Relaxed surfaces of Ti2CrCoAs2 (P21/m)

Miller indices refer to the conventional cell with roughly a = 6.3 Å, b = 3.7 Å, c = 7.3 Å, beta = 91.0°. A slab's termination, or an adsorbate's site, needn't be the most stable one. Unless it was free, the lattice is the bulk crystal's, which may come from another functional.

A (10-1) slab (24 As, 12 Co, 12 Cr and 24 Ti atoms), relaxed in r2SCAN+rVV10:
72
Lattice="3.6725 0 0 0 19.0078 0 0 0 27.9724" pbc="T T F"
As 0.918 5.862 7.165
As 0.918 15.366 7.165
Ti 2.754 3.903 7.646
Ti 2.754 13.407 7.646
Ti 0.918 8.575 8.023
Ti 0.918 18.079 8.023
As 0.918 2.224 8.327
As 0.918 11.728 8.327
Co 2.754 0.938 8.427
Co 2.754 10.442 8.427
Cr 2.754 6.453 8.755
Cr 2.754 15.957 8.755
Cr 0.918 4.606 9.437
Cr 0.918 14.11 9.437
As 2.754 8.64 9.846
As 2.754 18.144 9.846
Co 0.918 0.527 10.16
Co 0.918 10.031 10.16
Ti 2.754 2.589 10.458
Ti 2.754 12.093 10.458
Ti 0.918 7.189 10.944
Ti 0.918 16.693 10.944
As 2.754 5.281 10.99
As 2.754 14.785 10.99
As 0.918 1.746 12.118
As 0.918 11.249 12.118
Ti 2.754 9.304 12.329
Ti 2.754 18.808 12.329
Ti 0.918 4.389 12.603
Ti 0.918 13.893 12.603
Co 2.754 6.483 13.025
Co 2.754 15.987 13.025
As 0.918 7.838 13.456
As 0.918 17.342 13.456
Cr 2.754 2.384 13.607
Cr 2.754 11.888 13.607
Cr 0.918 0.626 14.365
Cr 0.918 10.13 14.365
As 2.754 4.676 14.517
As 2.754 14.18 14.517
Co 0.918 6.031 14.947
Co 0.918 15.535 14.947
Ti 2.754 8.125 15.369
Ti 2.754 17.629 15.369
Ti 0.918 3.21 15.644
Ti 0.918 12.714 15.644
As 2.754 1.265 15.855
As 2.754 10.769 15.855
Ti 2.754 5.325 17.029
As 0.918 7.234 16.983
Ti 2.754 14.829 17.029
As 0.918 16.738 16.983
Ti 0.918 0.421 17.514
Ti 0.918 9.925 17.514
Co 2.754 2.484 17.812
Co 2.754 11.988 17.812
As 0.918 3.875 18.126
As 0.918 13.378 18.126
Cr 2.754 7.908 18.535
Cr 2.754 17.412 18.535
Cr 0.918 6.062 19.217
Cr 0.918 15.566 19.217
Co 0.918 2.073 19.545
Co 0.918 11.577 19.545
As 2.754 0.786 19.645
As 2.754 10.29 19.645
Ti 2.754 3.94 19.949
Ti 2.754 13.444 19.949
Ti 0.918 8.612 20.327
Ti 0.918 18.116 20.327
As 2.754 6.652 20.807
As 2.754 16.156 20.807

A (101) slab (24 As, 12 Co, 12 Cr and 24 Ti atoms), relaxed in r2SCAN+rVV10:
72
Lattice="3.6725 0 0 0 19.3748 0 0 0 27.3986" pbc="T T F"
As 0.918 4.491 7.136
As 0.918 14.178 7.136
Ti 0.918 2.106 7.775
Ti 2.754 6.247 7.76
Ti 0.918 11.794 7.775
Ti 2.754 15.934 7.76
Cr 2.754 9.544 7.894
Cr 2.754 19.231 7.894
As 0.918 7.889 8.436
As 0.918 17.577 8.436
Co 2.754 3.971 8.616
Co 2.754 13.658 8.616
Co 0.918 5.666 9.373
Co 0.918 15.353 9.373
As 2.754 1.794 9.53
As 2.754 11.481 9.53
Cr 0.918 0.218 9.891
Cr 0.918 9.905 9.891
Ti 2.754 7.733 10.396
Ti 2.754 17.42 10.396
Ti 0.918 3.21 10.695
As 2.754 5.132 10.698
Ti 0.918 12.898 10.695
As 2.754 14.82 10.698
Ti 2.754 0.871 12.048
As 0.918 8.655 12.025
Ti 2.754 10.558 12.048
As 0.918 18.342 12.025
Ti 0.918 6.087 12.265
Ti 0.918 15.774 12.265
Cr 2.754 3.854 12.791
Cr 2.754 13.541 12.791
As 0.918 2.288 13.223
As 0.918 11.975 13.223
Co 2.754 8.081 13.306
Co 2.754 17.768 13.306
Co 0.918 0.13 14.092
Co 0.918 9.817 14.092
As 2.754 5.923 14.176
As 2.754 15.61 14.176
Cr 0.918 4.356 14.608
Cr 0.918 14.044 14.608
Ti 2.754 2.124 15.134
Ti 2.754 11.811 15.134
Ti 0.918 7.34 15.35
As 2.754 9.243 15.373
Ti 0.918 17.027 15.35
As 2.754 18.93 15.373
As 0.918 3.078 16.701
Ti 2.754 5 16.704
As 0.918 12.766 16.701
Ti 2.754 14.688 16.704
Ti 0.918 0.478 17.003
Ti 0.918 10.165 17.003
Cr 2.754 7.993 17.507
Cr 2.754 17.68 17.507
As 0.918 6.417 17.868
As 0.918 16.104 17.868
Co 2.754 2.545 18.026
Co 2.754 12.232 18.026
Co 0.918 4.24 18.782
Co 0.918 13.927 18.782
As 2.754 0.321 18.963
As 2.754 10.009 18.963
Cr 0.918 8.354 19.504
Cr 0.918 18.041 19.504
Ti 0.918 1.964 19.638
Ti 2.754 6.104 19.623
Ti 0.918 11.651 19.638
Ti 2.754 15.792 19.623
As 2.754 3.719 20.263
As 2.754 13.407 20.263

A (100) slab (16 As, 8 Co, 8 Cr and 16 Ti atoms), relaxed in r2SCAN+rVV10:
48
Lattice="3.6725 0 0 0 14.5871 0 0 0 26.7279" pbc="T T F"
Ti 0.918 1.214 7.631
Ti 0.918 8.508 7.631
As 2.754 2.704 8.384
As 2.754 9.997 8.384
Co 0.918 3.942 8.536
Co 0.918 11.236 8.536
As 0.918 6.203 8.59
As 0.918 13.497 8.59
Cr 2.754 0.39 9.377
Cr 2.754 7.683 9.377
Ti 2.754 4.898 10.055
Ti 2.754 12.191 10.055
Ti 0.918 2.403 10.447
Ti 0.918 9.696 10.447
Cr 0.918 6.87 11.091
Cr 0.918 14.164 11.091
As 2.754 1.05 11.775
As 2.754 8.343 11.775
As 0.918 4.554 11.933
As 0.918 11.847 11.933
Co 2.754 3.272 12.462
Co 2.754 10.565 12.462
Ti 2.754 6.036 13.156
Ti 2.754 13.33 13.156
Ti 0.918 1.378 13.572
Ti 0.918 8.671 13.572
Co 0.918 4.142 14.266
Co 0.918 11.436 14.266
As 2.754 2.861 14.795
As 2.754 10.154 14.795
As 0.918 6.364 14.953
As 0.918 13.658 14.953
Cr 2.754 0.544 15.637
Cr 2.754 7.837 15.637
Ti 2.754 5.011 16.281
Ti 2.754 12.305 16.281
Ti 0.918 2.516 16.672
Ti 0.918 9.81 16.672
Cr 0.918 7.025 17.35
Cr 0.918 14.318 17.35
As 2.754 1.211 18.138
As 2.754 8.504 18.138
Co 2.754 3.472 18.192
Co 2.754 10.766 18.192
As 0.918 4.711 18.344
As 0.918 12.004 18.344
Ti 2.754 6.2 19.097
Ti 2.754 13.493 19.097

A (110) slab (32 As, 16 Co, 16 Cr and 32 Ti atoms), relaxed in r2SCAN+rVV10:
96
Lattice="7.2371 0 0 -0.2432 14.585 0 0 0 27.4576" pbc="T T F"
As 6.103 4.553 7.248
As 5.981 11.846 7.248
Cr 6.895 6.898 7.716
Cr 6.773 14.19 7.716
Ti 0.125 2.599 8.277
Ti 0.003 9.891 8.277
Ti 4.209 5.819 8.475
Ti 4.088 13.112 8.475
As 5.28 1.033 8.749
Co 4.749 3.306 8.73
As 5.158 8.325 8.749
Co 4.627 10.599 8.73
As 1.75 6.239 8.822
As 1.628 13.532 8.822
Co 2.384 3.955 9.314
Co 2.263 11.248 9.314
Ti 2.926 1.392 9.69
Ti 2.804 8.684 9.69
Ti 6.822 4.843 9.864
Ti 6.7 12.136 9.864
Cr 0.236 0.415 10.098
Cr 0.115 7.707 10.098
As 4.327 4.496 10.638
As 4.206 11.789 10.638
As 0.917 2.752 10.662
As 0.795 10.045 10.662
Cr 5.015 6.863 10.835
Cr 4.893 14.156 10.835
Ti 5.636 2.354 11.217
Ti 5.515 9.647 11.217
Ti 2.287 5.93 11.401
Ti 2.165 13.222 11.401
Co 2.896 3.171 11.834
Co 2.774 10.463 11.834
As 3.576 0.959 12.144
As 7.057 6.239 12.108
As 3.455 8.252 12.144
As 6.935 13.532 12.108
Co 0.476 4.033 12.512
Co 0.354 11.325 12.512
Ti 1.083 1.285 12.837
Ti 0.961 8.578 12.837
Ti 4.997 4.845 13.075
Ti 4.876 12.137 13.075
Cr 5.657 0.382 13.366
Cr 5.535 7.675 13.366
As 2.473 4.489 13.687
As 2.352 11.782 13.687
As 6.289 2.71 13.77
As 6.167 10.002 13.77
Cr 3.105 6.817 14.092
Cr 2.984 14.109 14.092
Ti 3.765 2.354 14.382
Ti 3.643 9.647 14.382
Ti 0.442 5.914 14.62
Ti 0.321 13.206 14.62
Co 1.049 3.166 14.945
Co 0.928 10.459 14.945
As 1.705 0.96 15.35
As 5.186 6.24 15.314
As 1.584 8.253 15.35
As 5.064 13.533 15.314
Co 5.866 4.028 15.624
Co 5.745 11.321 15.624
Ti 6.475 1.269 16.057
Ti 6.354 8.562 16.057
Ti 3.126 4.845 16.241
Ti 3.004 12.138 16.241
Cr 3.747 0.336 16.622
Cr 3.625 7.629 16.622
As 4.435 2.703 16.82
As 0.608 4.447 16.796
As 4.313 9.995 16.82
As 0.486 11.74 16.796
Cr 1.288 6.785 17.36
Cr 1.167 14.077 17.36
Ti 1.94 2.356 17.594
Ti 1.818 9.649 17.594
Ti 5.836 5.808 17.768
Ti 5.715 13.1 17.768
Co 6.378 3.244 18.144
Co 6.256 10.537 18.144
As 7.012 0.96 18.636
As 6.891 8.253 18.636
Co 4.013 3.893 18.728
As 3.482 6.167 18.709
Co 3.892 11.185 18.728
As 3.36 13.459 18.709
Ti 4.553 1.38 18.982
Ti 4.431 8.672 18.982
Ti 1.4 4.6 19.18
Ti 1.279 11.893 19.18
Cr 1.867 0.301 19.742
Cr 1.745 7.594 19.742
As 2.659 2.646 20.209
As 2.538 9.938 20.209

A (11-1) slab (32 As, 16 Co, 16 Cr and 32 Ti atoms), relaxed in r2SCAN+rVV10 with the first 34 atoms held:
96
Lattice="7.2371 0 0 3.2668 15.8419 0 0 0 26.1811" pbc="T T F"
Cr 3.225 1.59 11.074
Cr 8.477 9.511 11.074
As 1.712 3.428 11.64
As 7.846 7.204 11.648
As 6.963 11.349 11.64
As 5.861 15.125 11.648
Ti 0.57 0.975 11.951
Ti 5.822 8.896 11.951
Ti 6.45 3.968 12.127
Ti 4.465 11.889 12.127
As 5.308 1.515 12.438
As 4.426 5.66 12.43
As 3.323 9.435 12.438
As 9.678 13.581 12.43
Cr 3.795 3.353 13.005
Cr 9.047 11.274 13.005
Ti 1.919 5.576 13.177
Ti 7.171 13.497 13.177
Co 6.417 6.532 13.334
Co 4.432 14.453 13.334
Co 3.992 7.567 13.658
Co 9.243 15.488 13.658
Ti 3.237 0.602 13.815
Ti 8.489 8.523 13.815
Cr 1.362 2.825 13.987
Cr 6.614 10.746 13.987
As 0.73 0.518 14.561
As 7.085 4.664 14.553
As 5.982 8.439 14.561
As 5.1 12.585 14.553
Ti 5.944 2.21 14.864
Ti 3.959 10.131 14.864
Ti 4.586 5.204 15.041
Ti 9.838 13.125 15.041
As 2.166 6.47 7.322
As 7.418 14.391 7.322
Ti 5.388 3.544 7.624
Ti 3.403 11.465 7.624
Cr 5.133 0.655 8.032
Co 7.678 5.047 7.956
Cr 3.148 8.576 8.032
Co 5.693 12.968 7.956
Co 2.834 4.476 8.183
Ti 4.699 6.1 8.181
Co 8.086 12.397 8.183
Ti 9.951 14.021 8.181
As 3.329 2.203 8.57
As 8.581 10.124 8.57
Ti 7.689 7.568 9.083
Ti 5.703 15.489 9.083
Ti 0.948 2.901 9.252
Ti 6.2 10.822 9.252
As 7.206 0.433 9.372
As 5.22 8.354 9.372
As 6.266 4.608 9.663
As 4.281 12.529 9.663
Cr 5.554 2.208 10.029
Cr 3.568 10.128 10.029
Ti 3.719 4.376 10.294
Co 1.281 5.367 10.29
Ti 8.971 12.297 10.294
Co 6.533 13.288 10.29
Co 5.712 6.503 10.749
Co 3.727 14.424 10.749
Ti 3.137 7.308 10.844
Ti 8.389 15.229 10.844
As 3.433 2.75 15.306
As 2.559 6.894 15.277
As 8.685 10.671 15.306
As 7.811 14.815 15.277
Cr 1.917 4.602 15.942
Cr 7.169 12.523 15.942
Ti 7.31 6.819 16.077
Ti 5.324 14.74 16.077
Co 4.547 7.753 16.261
Co 9.799 15.674 16.261
Co 4.143 0.894 16.529
Co 2.158 8.815 16.529
Ti 1.438 1.804 16.763
Ti 6.69 9.725 16.763
Cr 6.865 4.041 16.967
Cr 4.88 11.962 16.967
As 6.115 1.741 17.561
Ti 4.158 3.454 17.573
As 5.212 5.866 17.569
As 4.13 9.662 17.561
Ti 9.41 11.375 17.573
As 3.227 13.786 17.569
Ti 2.721 6.452 17.742
Ti 7.973 14.373 17.742
As 2.757 0.233 18.283
As 8.009 8.154 18.283
As 1.797 3.969 18.383
As 7.049 11.89 18.383
Cr 7.384 5.791 18.805
Cr 5.399 13.712 18.805

A (111) slab (32 As, 16 Co, 16 Cr and 32 Ti atoms), relaxed in r2SCAN+rVV10:
96
Lattice="7.2371 0 0 3.4839 15.956 0 0 0 25.9841" pbc="T T F"
Cr 8.488 7.782 7.224
Cr 10.23 15.76 7.224
Ti 5.984 6.863 7.809
Ti 7.726 14.841 7.809
Co 3.997 4.852 8.12
As 3.492 7.132 8.089
Co 5.739 12.83 8.12
As 5.234 15.11 8.089
As 2.549 3.022 8.159
As 4.291 11 8.159
Ti 1.485 5.342 8.619
Ti 3.227 13.32 8.619
As 5.355 0.944 8.92
As 6.244 4.662 8.883
As 7.097 8.922 8.92
As 7.986 12.64 8.883
Ti 7.457 2.449 8.975
Ti 9.199 10.427 8.975
Co 4.663 3.049 9.58
Co 6.405 11.027 9.58
Ti 2.888 0.981 9.796
Ti 4.63 8.959 9.796
Cr 1.998 7.886 9.935
Cr 3.74 15.864 9.935
Cr 6.841 6.757 10.199
Cr 8.583 14.735 10.199
Ti 4.165 5.763 10.37
Ti 5.907 13.741 10.37
Co 2.346 3.573 10.536
Co 4.088 11.551 10.536
As 1.682 5.749 11.145
As 3.424 13.727 11.145
As 0.919 1.887 11.31
As 2.661 9.865 11.31
Ti 6.832 4.116 11.394
Ti 8.574 12.094 11.394
Ti 5.637 1.279 11.648
Ti 7.379 9.257 11.648
As 4.34 3.539 11.843
As 6.082 11.517 11.843
As 5.329 7.638 11.945
As 7.071 15.616 11.945
Co 2.937 1.826 12.475
Co 4.679 9.804 12.475
Ti 2.829 7.651 12.701
Ti 4.571 15.629 12.701
Cr 7.392 6.584 12.851
Cr 9.134 14.562 12.851
Cr 4.975 5.522 13.133
Cr 6.717 13.5 13.133
Ti 2.301 4.455 13.283
Ti 4.043 12.433 13.283
Co 7.688 2.301 13.509
Co 9.43 10.279 13.509
As 7.039 4.467 14.039
As 8.781 12.445 14.039
As 6.285 0.589 14.141
As 8.027 8.566 14.141
Ti 4.989 2.848 14.336
Ti 6.731 10.826 14.336
Ti 3.794 0.011 14.59
Ti 5.536 7.989 14.59
As 2.469 2.24 14.674
As 4.211 10.218 14.674
As 3.448 6.357 14.839
As 5.19 14.334 14.839
Co 1.042 0.554 15.449
Co 2.784 8.532 15.449
Ti 8.202 6.342 15.614
Ti 9.944 14.32 15.614
Cr 5.526 5.348 15.785
Cr 7.268 13.326 15.785
Cr 3.132 4.219 16.049
Cr 4.874 12.197 16.049
Ti 7.737 3.146 16.188
Ti 9.479 11.124 16.188
Co 5.963 1.078 16.405
Co 7.705 9.056 16.405
Ti 3.168 1.678 17.009
Ti 4.91 9.656 17.009
As 5.271 3.183 17.064
As 6.123 7.443 17.101
As 7.013 11.161 17.064
As 7.865 15.421 17.101
Ti 3.645 6.763 17.365
Ti 5.387 14.741 17.365
As 0.839 1.105 17.825
As 2.581 9.083 17.825
As 1.638 4.973 17.895
Co 8.371 7.253 17.864
As 3.38 12.951 17.895
Co 10.113 15.231 17.864
Ti 6.383 5.242 18.176
Ti 8.125 13.22 18.176
Cr 3.88 4.323 18.76
Cr 5.622 12.301 18.76

A (20-1) slab (16 As, 8 Co, 8 Cr and 16 Ti atoms, net moment 1 μB), relaxed in r2SCAN+rVV10:
48
Lattice="3.6725 0 0 0 15.7528 0 0 0 27.661" pbc="T T F"
As 0.918 8.459 7.483
Ti 0.918 11.025 7.591
Ti 2.754 6.875 8.582
Cr 2.754 9.653 8.822
As 2.754 12.203 8.852
Co 0.918 13.391 9.466
As 0.918 5.541 9.699
Cr 0.918 8.177 10.055
Co 2.754 4.378 10.182
Ti 0.918 2.607 10.3
As 0.918 15.571 10.32
Ti 0.918 11.124 10.61
Ti 2.754 13.645 11.177
As 2.754 9.344 11.299
Ti 2.754 6.616 11.609
Cr 2.754 0.688 11.733
As 2.754 3.11 12.05
Co 0.918 4.586 11.961
Co 2.754 11.153 12.819
As 0.918 12.568 12.809
Cr 0.918 15.055 12.901
Ti 0.918 9.024 13.102
As 0.918 6.386 13.44
Ti 0.918 2.105 13.521
Ti 2.754 4.593 14.14
As 2.754 0.312 14.221
Ti 2.754 13.427 14.559
Cr 2.754 7.396 14.76
Co 0.918 11.298 14.842
As 2.754 9.883 14.852
As 0.918 3.588 15.611
Co 2.754 2.112 15.7
Cr 0.918 6.01 15.928
Ti 0.918 0.082 16.052
As 0.918 13.106 16.362
Ti 0.918 8.806 16.484
Ti 2.754 11.327 17.051
As 2.754 6.879 17.341
Ti 2.754 4.09 17.361
Co 0.918 2.32 17.479
Cr 2.754 14.274 17.606
As 2.754 1.157 17.962
Co 2.754 9.06 18.195
As 0.918 10.248 18.809
Cr 0.918 12.798 18.839
Ti 0.918 15.576 19.079
Ti 2.754 11.425 20.07
As 2.754 13.992 20.178
